Relaxed structures from a DFT study of a Si dangling bond (backed by two Si and one O) near the interface of La-doped HfO2/SiO2 on Si(001)

They can include metastable forms and reference structures, such as a clean host or a free molecule. Learned potentials proposed many of the starting structures, and made any amorphous part.

A periodic cell (H3Hf29La4O128Si122, charge -1), relaxed in r2SCAN:
286
Lattice="10.8885 0 0 0 10.8885 0 -0.2157 0.2866 38.3443" pbc="T T T"
Si 7.348 1.51 0.153
Si 3.597 9.463 0.31
Si 9.223 4.003 0.488
Si 4.302 4.368 0.487
Si 1.652 7.022 0.458
Si 9.95 10.043 0.506
Si 0.685 0.97 0.619
Si 5.379 8.245 1.444
Si 5.532 2.65 1.492
Si 7.923 5.581 1.607
Si 10.869 8.203 1.651
Si 2.509 0.036 1.768
Si 8.238 0.084 1.795
Si 10.743 2.796 1.822
Si 2.791 5.537 1.852
Si 4.039 1.425 2.924
Si 9.408 6.85 2.944
Si 6.699 9.572 2.919
Si 6.75 4.09 3.006
Si 1.32 4.155 3.068
Si 4.104 7.014 3.076
Si 9.434 1.484 3.241
Si 1.254 9.533 3.159
Si 5.369 0.057 4.324
Si 8.078 8.232 4.324
Si 2.7 2.774 4.371
Si 5.4 5.511 4.359
Si 10.794 5.532 4.361
Si 10.811 0.054 4.489
Si 8.037 2.824 4.507
Si 2.665 8.226 4.481
Si 4.019 4.17 5.735
Si 6.768 6.856 5.738
Si 1.335 1.423 5.78
Si 6.679 1.407 5.78
Si 9.463 4.184 5.779
Si 1.267 6.856 5.777
Si 4.035 9.619 5.768
Si 9.412 9.569 5.761
Si 5.344 2.802 7.126
Si 10.826 2.799 7.111
Si 2.642 5.493 7.114
Si 8.115 5.532 7.149
Si 5.391 8.224 7.099
Si 10.799 8.236 7.125
Si 8.071 10.935 7.117
Si 2.682 0.066 7.153
Si 4.005 1.448 8.515
Si 9.444 1.421 8.459
Si 1.291 4.145 8.488
Si 6.732 4.149 8.484
Si 4.016 6.864 8.463
Si 9.465 6.893 8.512
Si 1.293 9.586 8.493
Si 6.732 9.584 8.488
Si 5.396 0.086 9.841
Si 10.831 0.097 9.834
Si 8.066 2.753 9.842
Si -0.051 5.523 9.842
Si 5.371 5.513 9.846
Si 2.658 8.204 9.85
Si 2.62 2.783 9.866
Si 8.091 8.242 9.858
Si 9.464 4.124 11.134
Si 4 4.133 11.195
Si 6.739 6.871 11.215
Si 4.035 9.606 11.162
Si 9.454 9.641 11.173
Si 1.274 1.443 11.262
Si 6.702 1.428 11.283
Si 1.317 6.837 11.25
Si 8.101 5.428 12.494
Si -0.071 8.28 12.498
Si 5.39 8.28 12.545
Si 2.705 10.951 12.549
Si 5.263 2.781 12.639
Si 10.768 2.84 12.597
Si 2.673 5.419 12.625
Si 8.132 10.974 12.606
Si 9.486 6.824 13.759
Si 6.699 4.147 13.911
Si 4.053 6.876 13.867
Si 1.303 9.633 13.864
Si 9.426 1.504 14.005
Si 6.769 9.61 13.958
Si 3.904 1.412 14.1
Si 1.295 4.055 14.069
Si 0.313 0.461 15.104
Si 0.23 5.846 15.137
Si 7.94 7.911 15.104
Si 2.484 8.047 15.125
Si 5.636 5.786 15.207
Si 5.617 0.296 15.294
Si 7.77 2.615 15.331
Si 1.984 2.167 15.429
O 1.351 6.957 15.586
O 6.8 6.873 15.678
O 6.696 1.444 15.779
H 5.032 5.22 16.442
O 8.876 8.373 16.375
H -0.086 10.853 16.439
O 3.182 8.572 16.512
O 10.472 5.436 16.578
O 8.219 3.407 16.698
O 5.047 10.477 16.66
O 2.03 2.345 17.107
Si 3.797 9.771 17.388
O 2.639 10.817 17.719
Si 8.907 8.314 17.972
Si 8.145 3.959 18.213
Si 10.521 5.63 18.159
Si 1.914 1.244 18.326
O 7.242 5.3 18.376
O 7.428 7.972 18.521
O 9.428 9.74 18.477
O 0.366 0.82 18.645
O 9.884 7.105 18.578
O 9.626 4.406 18.724
O 1.112 5.597 18.808
O 4.326 9.158 18.798
O 7.524 2.797 19.128
O 5.193 6.69 19.107
Si 6.815 6.623 19.211
Si 10.31 10.677 19.466
O 2.587 1.679 19.731
Si 4.279 7.846 19.77
O 5.734 0.972 19.906
O 2.807 7.216 20.046
Si 2.054 5.773 20.112
O 3.217 4.654 20.157
Si 6.572 2.274 20.315
O 0.334 9.563 20.266
O 9.378 0.573 20.491
O 5.594 3.554 20.707
O 7.291 6.669 20.755
O 2.886 9.874 20.894
O 5.113 8.458 21.044
Hf 4.762 10.591 21.083
O 0.586 3.094 21.264
Si 4.271 4.284 21.334
O 1.063 5.658 21.42
La 9.936 7.405 21.486
Si 1.419 9.772 21.5
O 9.491 4.997 21.586
Hf 2.122 1.944 21.672
O 7.459 2.088 21.666
O 8.475 9.177 21.665
Si 0.046 4.408 21.985
O 4.923 5.557 22.092
O 1.085 0.296 22.248
Hf 8.372 0.274 22.166
O 3.938 0.938 22.344
Hf 6.79 8.29 22.336
O 3.452 3.409 22.41
O 1.089 8.534 22.438
O 6.321 10.398 22.384
La 7.335 4.588 22.511
O 7.829 6.8 23.164
O 9.641 0.551 23.599
O 0.005 4.147 23.57
O 2.647 6.799 23.696
O 10.22 7.415 23.769
O 5.295 8.124 23.842
O 1.962 1.984 23.939
Hf 4.492 6.36 23.933
O 5.79 2.577 24.081
Hf 4.003 1.768 24.221
O 7.573 9.116 24.348
Hf 1.158 7.856 24.45
O 6.206 5.162 24.478
Hf 0.492 0.803 24.58
Hf 8.647 7.477 24.986
O 1.361 9.9 24.953
O 4.178 10.813 25.015
Hf 5.87 9.724 25.274
Hf 10.715 4.291 25.537
O 0.797 6.033 25.46
O 8.997 5.482 25.588
O 10.387 2.162 25.754
Hf 5.994 3.676 25.796
O 4.179 5.848 25.869
O 4.21 2.685 26.185
O 2.251 7.923 26.308
O 9.85 8.472 26.255
O 7.702 2.967 26.408
O 4.807 8.668 26.58
Hf 2.774 9.869 26.573
O 1.899 0.879 26.691
O 6.667 10.896 26.657
O 1.528 3.99 26.814
Hf 2.32 5.928 26.8
O 7.426 7.403 26.828
O 6.324 5.041 27.364
Hf 5.394 6.858 27.365
Hf 9.16 1.982 27.452
O 9.877 4.097 27.548
Hf 8.308 5.463 27.56
O 9.68 10.912 27.745
Hf 3.182 1.983 27.826
O 4.062 10.894 27.948
Hf 9.004 8.798 28.009
O 3.797 5.948 28.303
O 1.082 6.132 28.419
O 1.713 9.568 28.413
Hf 6.141 0.351 28.539
O 9.247 6.821 28.694
O -0.146 2.14 28.816
Hf 0.672 4.058 28.825
O 7.609 1.788 28.95
O 7.41 9.615 29.038
O 5.032 2.13 29.052
O 2.513 3.386 29.158
Hf 0.344 11.058 29.177
O 5.774 7.234 29.3
O 8.029 4.658 29.444
O 10.341 9.164 29.502
O 2.261 0.923 29.575
Hf 1.134 7.742 29.71
O 3.199 8.013 29.812
Hf 3.237 10.036 29.984
Hf 6.698 3.3 30.146
O 5.246 10.217 30.15
Hf 4.123 6.177 30.254
O 5.099 4.436 30.533
Hf 6.463 8.635 30.646
O -0.061 4.645 30.662
Hf 9.083 5.893 30.84
O 2.177 5.776 30.857
O 8.101 7.617 30.898
O -0.17 7.152 31.045
O -0.102 0.53 31.173
La 3.581 2.353 31.165
O 1.498 9.264 31.186
O 6.108 2.005 31.65
O 1.174 2.903 31.737
O 5.104 7.445 31.747
Si 1.338 4.678 31.824
O 7.852 4.266 31.852
O 3.345 10.901 31.866
La 9.757 8.966 32.022
Si 0.052 1.788 32.19
O 9.444 2.345 32.305
O 7.242 9.593 32.458
O 2.926 4.293 32.578
O 9.246 6.538 32.94
Si 8.478 3.386 33.074
Hf 2.29 9.705 33.081
O 0.643 5.233 33.161
Si 6.025 1.96 33.278
Si 4.624 7.439 33.318
O 3.091 7.93 33.347
O 4.819 3.035 33.604
O 0.544 1.322 33.683
O 4.789 5.863 33.731
O 5.755 0.454 33.796
Si 3.975 4.449 33.806
O 7.378 2.546 33.908
Si 10.132 5.609 33.898
O 0.302 9.726 33.872
Si 6.477 9.863 33.88
O 9.312 4.227 34.146
O 5.495 8.57 34.092
O 3.062 10.649 34.633
Si 0.05 11.086 34.783
O 9.426 0.545 35.237
O 3.297 4.445 35.238
O 7.414 9.9 35.203
O 10.497 6.199 35.343
Si 2.627 0.399 36.035
O 2.747 2.018 35.999
O 1.003 10.995 36.082
Si 8.254 10.83 36.241
Si 2.498 3.573 36.335
O 0.957 4.078 36.284
Si 0.102 5.414 36.674
O 7.258 0.989 37.016
O 3.482 10.643 37.253
O 9.079 9.984 37.35
O 9.718 4.972 37.532
O 0.989 6.483 37.474
H 0.82 1.807 37.643
O 3.107 3.893 37.771
O 5.056 5.738 38.105
O 8.043 3.114 38.204
O 2.411 8.491 38.23
Si 6.27 6.943 38.277

A periodic cell (H3Hf29La4O128Si122, charge -1), relaxed in r2SCAN:
286
Lattice="10.8885 0 0 0 10.8885 0 -0.2157 0.2866 38.3443" pbc="T T T"
Si 7.343 1.518 0.161
Si 3.538 9.527 0.288
Si 9.289 3.954 0.455
Si 4.274 4.346 0.508
Si 1.639 7.05 0.46
Si 9.949 10.063 0.511
Si 0.701 0.963 0.633
Si 6.048 6.291 1.024
Si 5.542 2.656 1.506
Si 5.298 8.419 1.508
Si 8.091 5.478 1.713
Si 10.875 8.238 1.655
Si 2.503 0.052 1.796
Si 8.253 0.11 1.798
Si 10.774 2.784 1.825
Si 2.771 5.549 1.837
Si 4.054 1.43 2.942
Si 6.762 4.068 3.043
Si 9.463 6.886 2.998
Si 6.732 9.622 2.965
Si 1.321 4.172 3.082
Si 4.131 6.99 3.055
Si 1.257 9.537 3.186
Si 9.457 1.486 3.26
Si 5.422 5.517 4.346
Si 5.364 0.063 4.359
Si 2.709 2.787 4.383
Si 10.808 5.53 4.401
Si 8.08 8.234 4.357
Si 10.824 0.057 4.497
Si 8.055 2.788 4.539
Si 2.655 8.213 4.484
Si 4.038 4.184 5.744
Si 1.343 1.428 5.79
Si 6.685 1.394 5.814
Si 9.465 4.177 5.799
Si 6.764 6.85 5.759
Si 1.274 6.859 5.805
Si 4.024 9.606 5.778
Si 9.426 9.578 5.778
Si 5.348 2.801 7.137
Si 10.833 2.798 7.123
Si 2.651 5.492 7.127
Si 5.39 8.224 7.108
Si 10.805 8.233 7.14
Si 8.075 10.929 7.139
Si 2.686 0.064 7.159
Si 8.119 5.53 7.161
Si 4.008 1.445 8.521
Si 9.45 1.421 8.471
Si 1.297 4.145 8.497
Si 6.735 4.149 8.492
Si 4.02 6.864 8.473
Si 9.467 6.892 8.522
Si 1.296 9.589 8.502
Si 6.732 9.578 8.5
Si -0.054 0.097 9.843
Si 5.397 0.084 9.848
Si 8.067 2.752 9.85
Si -0.048 5.522 9.849
Si 2.625 2.783 9.873
Si 5.373 5.513 9.853
Si 2.66 8.204 9.857
Si 8.089 8.236 9.868
Si 9.466 4.124 11.14
Si 4.003 4.133 11.203
Si 6.739 6.868 11.227
Si 4.037 9.605 11.17
Si 9.453 9.639 11.178
Si 1.277 1.443 11.269
Si 6.703 1.426 11.289
Si 1.319 6.836 11.257
Si 8.103 5.425 12.502
Si -0.07 8.28 12.502
Si 5.265 2.781 12.646
Si 10.769 2.84 12.601
Si 2.675 5.419 12.632
Si 5.389 8.278 12.556
Si 2.707 10.949 12.556
Si 8.132 10.972 12.611
Si 9.485 6.825 13.762
Si 6.7 4.146 13.918
Si 4.053 6.874 13.876
Si 1.304 9.632 13.87
Si 9.427 1.502 14.009
Si 6.768 9.61 13.964
Si 3.905 1.414 14.104
Si 1.294 4.057 14.073
Si 0.314 0.46 15.107
Si 0.228 5.848 15.139
Si 7.938 7.91 15.105
Si 2.482 8.044 15.132
Si 5.637 5.785 15.214
Si 5.618 0.298 15.297
Si 7.771 2.613 15.334
Si 1.983 2.169 15.429
O 1.349 6.956 15.597
O 6.801 6.872 15.687
O 6.697 1.444 15.788
H 5.035 5.218 16.449
O 8.877 8.373 16.375
H -0.084 10.854 16.444
O 3.181 8.571 16.52
O 10.462 5.439 16.579
O 8.221 3.407 16.702
O 5.044 10.481 16.665
O 2.029 2.348 17.108
Si 3.794 9.774 17.389
O 2.633 10.818 17.723
Si 8.904 8.318 17.971
Si 8.144 3.962 18.213
Si 10.516 5.634 18.158
Si 1.911 1.247 18.324
O 7.24 5.302 18.377
O 7.425 7.977 18.522
O 9.423 9.745 18.477
O 0.363 0.828 18.65
O 9.88 7.11 18.582
O 9.624 4.411 18.728
O 1.109 5.602 18.805
O 4.324 9.166 18.804
O 7.524 2.801 19.131
O 5.189 6.694 19.104
Si 6.812 6.627 19.207
Si 10.304 10.683 19.464
O 2.585 1.682 19.73
Si 4.276 7.849 19.767
O 5.733 0.974 19.904
O 2.803 7.22 20.045
Si 2.05 5.777 20.108
O 3.211 4.656 20.156
Si 6.568 2.277 20.313
O 0.326 9.568 20.267
O 9.371 0.579 20.491
O 5.588 3.556 20.704
O 7.285 6.673 20.753
O 2.878 9.881 20.894
O 5.106 8.459 21.044
Hf 4.755 10.593 21.075
O 0.582 3.1 21.258
Si 4.266 4.287 21.331
O 1.058 5.664 21.416
La 9.931 7.41 21.475
Si 1.412 9.778 21.499
O 9.485 5.003 21.584
Hf 2.117 1.948 21.666
O 7.452 2.092 21.667
O 8.468 9.181 21.659
Si 0.041 4.414 21.979
O 4.918 5.56 22.088
O 1.078 0.302 22.248
Hf 8.364 0.278 22.163
O 3.934 0.943 22.337
Hf 6.785 8.293 22.329
O 3.448 3.413 22.409
O 1.084 8.539 22.436
O 6.312 10.401 22.384
La 7.33 4.592 22.506
O 7.823 6.804 23.16
O 9.633 0.555 23.596
O 0.003 4.152 23.564
O 2.641 6.805 23.694
O 10.214 7.418 23.761
O 5.291 8.13 23.838
O 1.957 1.99 23.937
Hf 4.487 6.367 23.926
O 5.788 2.587 24.077
Hf 3.998 1.779 24.209
O 7.57 9.123 24.342
Hf 1.15 7.863 24.444
O 6.202 5.171 24.474
Hf 0.485 0.809 24.572
O 1.356 9.907 24.948
Hf 8.642 7.482 24.976
O 4.168 10.823 25.008
Hf 5.864 9.735 25.258
Hf 10.711 4.297 25.528
O 0.792 6.04 25.455
O 8.992 5.487 25.578
O 10.379 2.17 25.746
Hf 5.985 3.687 25.79
O 4.177 5.853 25.862
O 4.201 2.693 26.176
O 9.849 8.476 26.247
O 2.249 7.93 26.302
O 7.697 2.986 26.407
O 4.805 8.679 26.57
Hf 2.771 9.877 26.562
O 6.661 10.909 26.643
O 1.885 0.884 26.693
O 1.526 3.994 26.806
Hf 2.317 5.934 26.79
O 7.423 7.409 26.82
Hf 9.155 1.992 27.442
O 6.315 5.05 27.362
Hf 5.391 6.87 27.356
O 9.874 4.105 27.539
Hf 8.301 5.466 27.547
O 9.674 10.92 27.731
Hf 3.174 1.993 27.816
O 4.057 10.904 27.939
Hf 8.998 8.803 27.997
O 3.792 5.961 28.295
O 1.077 6.139 28.407
O 1.711 9.574 28.404
Hf 6.137 0.361 28.526
O 9.238 6.825 28.687
O -0.151 2.149 28.805
Hf 0.667 4.066 28.814
O 7.604 1.794 28.941
O 5.027 2.14 29.043
O 7.406 9.625 29.026
O 2.509 3.396 29.152
Hf 0.341 11.065 29.157
O 5.77 7.247 29.292
O 8.028 4.66 29.433
O 10.337 9.171 29.485
O 2.257 0.932 29.568
Hf 1.131 7.748 29.696
O 3.195 8.024 29.806
Hf 3.234 10.045 29.971
Hf 6.692 3.307 30.134
O 5.242 10.231 30.141
Hf 4.12 6.187 30.244
O 5.095 4.446 30.524
Hf 6.459 8.649 30.635
O -0.066 4.655 30.652
O 2.172 5.789 30.844
Hf 9.077 5.905 30.823
O 8.096 7.63 30.888
O 10.713 7.161 31.029
O -0.111 0.54 31.154
La 3.576 2.358 31.155
O 1.487 9.272 31.174
O 6.106 2.012 31.641
O 1.169 2.912 31.726
O 5.099 7.465 31.735
O 7.839 4.288 31.843
Si 1.335 4.689 31.808
O 3.339 10.903 31.857
La 9.753 8.98 31.999
Si 0.038 1.801 32.167
O 9.432 2.365 32.272
O 7.239 9.602 32.459
O 2.925 4.303 32.561
O 9.245 6.551 32.927
Si 8.473 3.403 33.056
O 0.647 5.247 33.149
Hf 2.278 9.706 33.064
Si 6.025 1.972 33.269
Si 4.619 7.451 33.304
O 3.084 7.934 33.338
O 4.819 3.046 33.592
O 0.512 1.338 33.666
O 4.796 5.874 33.707
O 5.758 0.467 33.795
Si 3.977 4.462 33.784
O 7.379 2.561 33.896
Si 10.134 5.622 33.88
O 0.289 9.738 33.857
Si 6.472 9.872 33.879
O 9.317 4.237 34.128
O 5.488 8.578 34.089
O 3.046 10.656 34.613
Si 0.026 11.099 34.763
O 9.401 0.545 35.225
O 3.303 4.474 35.218
O 7.391 9.897 35.219
O 10.497 6.218 35.324
O 2.73 2.041 35.936
Si 2.602 0.427 36
O 0.981 11.021 36.06
Si 8.242 10.836 36.245
Si 2.508 3.591 36.307
O 0.974 4.111 36.278
Si 0.107 5.44 36.657
O 7.246 0.994 37.022
O 3.451 10.684 37.229
O 9.068 9.989 37.355
O 9.714 4.968 37.492
O 0.964 6.52 37.47
H 0.88 1.81 37.672
O 3.151 3.869 37.735
O 5.065 5.751 38.12
O 8.042 3.12 38.196
O 2.414 8.51 38.224

A periodic cell (H3Hf29La4O128Si122, net moment 1 μB), relaxed in r2SCAN:
286
Lattice="10.8885 0 0 0 10.8885 0 -0.2157 0.2866 38.3443" pbc="T T T"
Si 7.343 1.505 0.143
Si 3.55 9.49 0.287
Si 6.42 6.616 0.359
Si 9.247 3.976 0.463
Si 4.285 4.355 0.514
Si 1.639 7.022 0.454
Si 9.941 10.044 0.495
Si 0.68 0.968 0.605
Si 5.523 2.631 1.492
Si 5.309 8.347 1.525
Si 10.872 8.217 1.649
Si 8.013 5.511 1.708
Si 2.493 0.046 1.773
Si 8.245 0.099 1.793
Si 10.751 2.787 1.818
Si 2.768 5.534 1.855
Si 4.029 1.424 2.935
Si 6.718 4.058 3.038
Si 9.439 6.887 2.988
Si 6.727 9.607 2.96
Si 1.309 4.152 3.079
Si 4.077 6.991 3.106
Si 9.436 1.49 3.246
Si 1.249 9.54 3.166
Si 5.357 0.066 4.348
Si 2.693 2.775 4.383
Si 5.396 5.51 4.385
Si 10.798 5.529 4.387
Si 8.079 8.241 4.359
Si 10.809 0.061 4.498
Si 8.042 2.819 4.527
Si 2.656 8.237 4.497
Si 1.33 1.426 5.794
Si 6.676 1.41 5.798
Si 4.009 4.168 5.752
Si 9.458 4.188 5.799
Si 1.268 6.859 5.795
Si 6.764 6.859 5.759
Si 4.031 9.621 5.788
Si 9.417 9.581 5.783
Si 8.068 0.053 7.135
Si 5.34 2.804 7.142
Si 10.823 2.801 7.127
Si 2.64 5.495 7.132
Si 5.386 8.226 7.117
Si 10.8 8.24 7.141
Si 2.676 0.071 7.169
Si 8.111 5.534 7.168
Si 9.441 1.426 8.476
Si 4.001 1.45 8.529
Si 1.287 4.148 8.503
Si 6.728 4.151 8.5
Si 4.012 6.867 8.48
Si 9.464 6.896 8.525
Si 1.291 9.59 8.51
Si 6.728 9.588 8.502
Si 10.828 0.101 9.847
Si 5.391 0.089 9.855
Si 2.616 2.787 9.878
Si 8.061 2.757 9.857
Si -0.054 5.526 9.856
Si 5.366 5.515 9.86
Si 2.655 8.208 9.865
Si 8.089 8.247 9.869
Si 9.46 4.128 11.146
Si 3.995 4.136 11.207
Si 6.736 6.875 11.223
Si 4.031 9.61 11.176
Si 9.449 9.645 11.185
Si 1.27 1.447 11.274
Si 6.697 1.431 11.296
Si 1.313 6.84 11.263
Si 8.096 5.431 12.503
Si 10.812 8.284 12.508
Si 10.764 2.844 12.607
Si 2.669 5.422 12.636
Si 5.387 8.283 12.555
Si 2.701 10.955 12.56
Si 8.128 10.977 12.616
Si 5.258 2.784 12.651
Si 9.48 6.827 13.766
Si 6.694 4.151 13.919
Si 4.049 6.879 13.874
Si 1.297 9.638 13.872
Si 9.422 1.507 14.013
Si 6.765 9.613 13.967
Si 3.898 1.416 14.11
Si 1.29 4.058 14.078
Si 0.307 0.463 15.113
Si 0.223 5.849 15.146
Si 7.937 7.915 15.113
Si 2.48 8.052 15.131
Si 5.631 5.789 15.217
Si 5.614 0.299 15.302
Si 7.767 2.62 15.339
Si 1.976 2.171 15.439
O 1.347 6.96 15.581
O 6.795 6.877 15.677
O 6.692 1.448 15.777
H 5.025 5.221 16.448
O 8.878 8.375 16.374
H 10.79 10.852 16.444
O 3.179 8.579 16.511
O 10.464 5.44 16.581
O 8.216 3.415 16.698
O 5.045 10.477 16.661
O 2.023 2.355 17.108
Si 3.791 9.777 17.393
O 2.634 10.83 17.705
Si 8.903 8.319 17.976
Si 8.136 3.965 18.217
Si 10.514 5.633 18.165
Si 1.908 1.25 18.33
O 7.235 5.307 18.369
O 7.421 7.976 18.511
O 9.425 9.747 18.471
O 0.361 0.824 18.638
O 9.878 7.109 18.578
O 9.619 4.408 18.724
O 1.108 5.6 18.804
O 4.316 9.164 18.799
O 7.512 2.798 19.121
O 5.185 6.698 19.099
Si 6.808 6.629 19.207
Si 10.304 10.684 19.465
O 2.583 1.682 19.731
Si 4.272 7.85 19.771
O 5.728 0.971 19.904
O 2.799 7.221 20.044
Si 2.048 5.777 20.111
O 3.211 4.658 20.156
Si 6.562 2.276 20.312
O 0.329 9.571 20.264
O 9.369 0.582 20.485
O 5.585 3.556 20.703
O 7.284 6.674 20.749
O 2.879 9.882 20.893
O 5.106 8.462 21.042
Hf 4.755 10.596 21.087
O 0.581 3.099 21.253
Si 4.266 4.289 21.333
O 1.054 5.663 21.415
La 9.929 7.409 21.488
Si 1.412 9.779 21.5
O 9.482 5 21.575
Hf 2.116 1.952 21.674
O 7.451 2.092 21.661
O 8.464 9.183 21.652
Si 0.036 4.411 21.975
O 4.921 5.56 22.089
O 1.077 0.303 22.25
Hf 8.361 0.278 22.16
O 3.931 0.947 22.342
Hf 6.785 8.292 22.331
O 3.445 3.417 22.411
O 1.082 8.541 22.438
O 6.311 10.402 22.393
La 7.331 4.588 22.513
O 7.83 6.804 23.155
O 9.63 0.552 23.592
O -0.005 4.147 23.559
O 2.644 6.808 23.694
O 10.217 7.415 23.765
O 5.292 8.13 23.837
O 1.955 1.99 23.939
Hf 4.488 6.367 23.927
O 5.786 2.589 24.078
Hf 3.998 1.78 24.215
O 7.572 9.117 24.343
Hf 1.152 7.863 24.447
O 6.207 5.173 24.479
Hf 0.481 0.804 24.566
Hf 8.643 7.476 24.979
O 1.358 9.908 24.952
O 4.168 10.824 25.013
Hf 5.867 9.735 25.257
Hf 10.714 4.293 25.525
O 0.797 6.033 25.452
O 8.995 5.481 25.577
O 10.382 2.164 25.745
Hf 5.987 3.686 25.793
O 4.179 5.851 25.864
O 4.204 2.691 26.181
O 9.853 8.466 26.249
O 2.25 7.929 26.305
O 7.699 2.987 26.414
O 4.81 8.678 26.57
Hf 2.776 9.874 26.564
O 6.666 10.907 26.642
O 1.885 0.877 26.713
O 1.53 3.99 26.809
Hf 2.318 5.932 26.789
O 7.427 7.4 26.823
Hf 9.159 1.987 27.441
O 6.315 5.046 27.367
Hf 5.393 6.867 27.355
O 9.878 4.099 27.536
Hf 8.301 5.457 27.544
O 9.681 10.914 27.732
Hf 3.178 1.99 27.819
O 4.063 10.9 27.946
Hf 9.008 8.796 27.999
O 3.793 5.961 28.297
O 1.077 6.137 28.407
O 1.722 9.566 28.415
Hf 6.145 0.354 28.526
O 9.235 6.816 28.694
O -0.148 2.145 28.809
Hf 0.67 4.061 28.809
O 7.611 1.785 28.945
O 5.036 2.135 29.049
O 7.41 9.613 29.024
O 2.512 3.394 29.157
Hf 0.35 11.062 29.151
O 5.775 7.237 29.295
O 8.034 4.649 29.432
O 10.348 9.167 29.489
O 2.265 0.929 29.576
Hf 1.148 7.737 29.702
O 3.21 8.023 29.817
Hf 3.247 10.043 29.97
Hf 6.699 3.299 30.132
O 5.252 10.227 30.146
Hf 4.127 6.179 30.244
O 5.104 4.44 30.524
Hf 6.462 8.639 30.63
O -0.056 4.648 30.658
O 2.17 5.805 30.841
Hf 9.081 5.902 30.814
O 8.1 7.626 30.9
O -0.174 7.155 31.027
La 3.585 2.354 31.147
O -0.087 0.535 31.162
O 1.495 9.254 31.194
O 6.108 2.014 31.651
O 1.183 2.913 31.744
O 5.109 7.447 31.746
O 7.855 4.278 31.844
Si 1.34 4.693 31.801
O 3.351 10.895 31.864
La 9.765 8.978 31.988
Si 0.054 1.796 32.174
O 9.443 2.346 32.289
O 2.95 4.319 32.536
O 7.243 9.605 32.456
O 9.256 6.549 32.932
Si 8.485 3.395 33.057
Hf 2.288 9.7 33.06
O 0.666 5.245 33.155
Si 6.03 1.975 33.275
Si 4.629 7.446 33.312
O 3.096 7.933 33.356
O 4.822 3.046 33.617
O 0.531 1.335 33.679
O 4.801 5.874 33.746
O 5.765 0.47 33.809
Si 3.979 4.462 33.776
O 7.385 2.562 33.904
Si 10.146 5.614 33.872
O 0.3 9.731 33.873
Si 6.475 9.872 33.868
O 9.331 4.229 34.13
O 5.498 8.576 34.097
O 3.064 10.665 34.62
Si 0.048 11.093 34.768
O 9.426 0.546 35.25
O 3.251 4.461 35.191
O 7.401 9.895 35.212
O 10.504 6.197 35.33
Si 2.621 0.413 36.009
O 2.755 2.03 36.02
O 0.999 11.014 36.077
Si 8.249 10.828 36.228
Si 2.498 3.59 36.308
O 0.949 4.07 36.322
Si 0.095 5.417 36.658
O 7.256 0.987 37.02
O 3.47 10.651 37.242
O 9.052 9.972 37.357
O 9.694 4.993 37.519
O 0.968 6.485 37.48
H 0.826 1.814 37.639
O 3.155 3.949 37.721
O 8.021 3.125 38.203
O 5.089 5.771 38.216
O 2.414 8.482 38.23
